Relaxed surfaces of AlZn5Ti2 (I4/mmm)

Miller indices refer to the conventional cell with roughly a = 5.5 Å, c = 7.8 Å. A slab's termination, or an adsorbate's site, needn't be the most stable one. Unless it was free, the lattice is the bulk crystal's, which may come from another functional.

A (101) slab (2 Al, 4 Ti and 10 Zn atoms), relaxed in RPBE with the first 8 atoms held:
16
Lattice="5.5805 0 0 -2.7903 4.8829 0 0 0 21.5695" pbc="T T F"
Zn 1.395 0.847 9.64
Zn 4.185 0.847 9.64
Zn 0 3.289 9.64
Ti 2.79 3.289 9.64
Ti 0 1.694 11.93
Al 2.79 1.694 11.93
Zn -1.395 4.136 11.93
Zn 1.395 4.136 11.93
Al 0 0.076 7.255
Zn -1.369 2.481 7.302
Zn 1.369 2.481 7.302
Ti 2.79 0.051 7.437
Ti 2.79 0.137 14.144
Zn 0 0.045 14.238
Zn -1.409 2.586 14.241
Zn 1.409 2.586 14.241

A (101) slab (2 Al, 4 Ti and 10 Zn atoms), relaxed in RPBE with the first 8 atoms held:
16
Lattice="5.5805 0 0 -2.7903 4.8829 0 0 0 21.5695" pbc="T T F"
Al 0 0.076 6.005
Zn -1.369 2.481 6.052
Zn 1.369 2.481 6.052
Ti 2.79 0.051 6.187
Zn 1.395 0.847 8.39
Zn 4.185 0.847 8.39
Zn 0 3.289 8.39
Ti 2.79 3.289 8.39
Al 2.79 1.718 10.642
Zn -1.389 4.143 10.652
Zn 1.389 4.143 10.652
Ti 0 1.686 10.785
Ti 2.79 0.154 12.847
Zn 0 0.035 13.012
Zn -1.415 2.603 13.009
Zn 1.415 2.603 13.009

A (101) slab (2 Al, 4 Ti and 10 Zn atoms), relaxed in RPBE with the first 8 atoms held:
16
Lattice="5.5805 0 0 -2.7903 4.8829 0 0 0 21.5695" pbc="T T F"
Zn 0 0.045 6.082
Zn -1.409 2.586 6.078
Zn 1.409 2.586 6.078
Ti 2.79 0.137 6.176
Ti 0 1.694 8.39
Al 2.79 1.694 8.39
Zn -1.395 4.136 8.39
Zn 1.395 4.136 8.39
Zn 1.369 0.83 10.668
Zn 4.212 0.83 10.668
Ti 2.79 3.249 10.727
Zn 0 3.29 10.668
Ti 2.79 0.05 12.859
Zn -1.357 2.47 13.031
Zn 1.357 2.47 13.031
Al 0 0.064 13.078

A (101) slab with CO added as an adsorbate (2 Al, 1 C, 1 O, 4 Ti and 10 Zn atoms), relaxed in RPBE with the first 8 atoms held:
18
Lattice="5.5805 0 0 -2.7903 4.8829 0 0 0 21.5695" pbc="T T F"
Zn 0 0.045 6.082
Zn -1.409 2.586 6.078
Zn 1.409 2.586 6.078
Ti 2.79 0.137 6.176
Ti 0 1.694 8.39
Al 2.79 1.694 8.39
Zn -1.395 4.136 8.39
Zn 1.395 4.136 8.39
Zn 1.359 0.843 10.654
Zn 4.221 0.843 10.654
Zn 0 3.272 10.66
Ti 2.79 3.258 10.798
Ti 2.79 0.046 12.813
Al 0.001 0.089 13.111
Zn -1.358 2.472 13.115
Zn 1.358 2.472 13.115
C 0 4.834 14.886
O 0 4.795 16.051

A (101) slab with CO added as an adsorbate (2 Al, 1 C, 1 O, 4 Ti and 10 Zn atoms), relaxed in RPBE with the first 8 atoms held:
18
Lattice="5.5805 0 0 -2.7903 4.8829 0 0 0 21.5695" pbc="T T F"
Al 0 0.076 6.005
Zn -1.369 2.481 6.052
Zn 1.369 2.481 6.052
Ti 2.79 0.051 6.187
Zn 1.395 0.847 8.39
Zn 4.185 0.847 8.39
Zn 0 3.289 8.39
Ti 2.79 3.289 8.39
Al 2.792 1.732 10.627
Zn -1.41 4.128 10.64
Zn 1.412 4.128 10.643
Ti 0.003 1.68 10.895
Ti 2.785 0.124 12.78
Zn -1.427 2.578 13.14
Zn 1.425 2.579 13.142
Zn -0.002 0.031 13.163
C 2.784 0.062 14.858
O 2.785 0.032 16.023
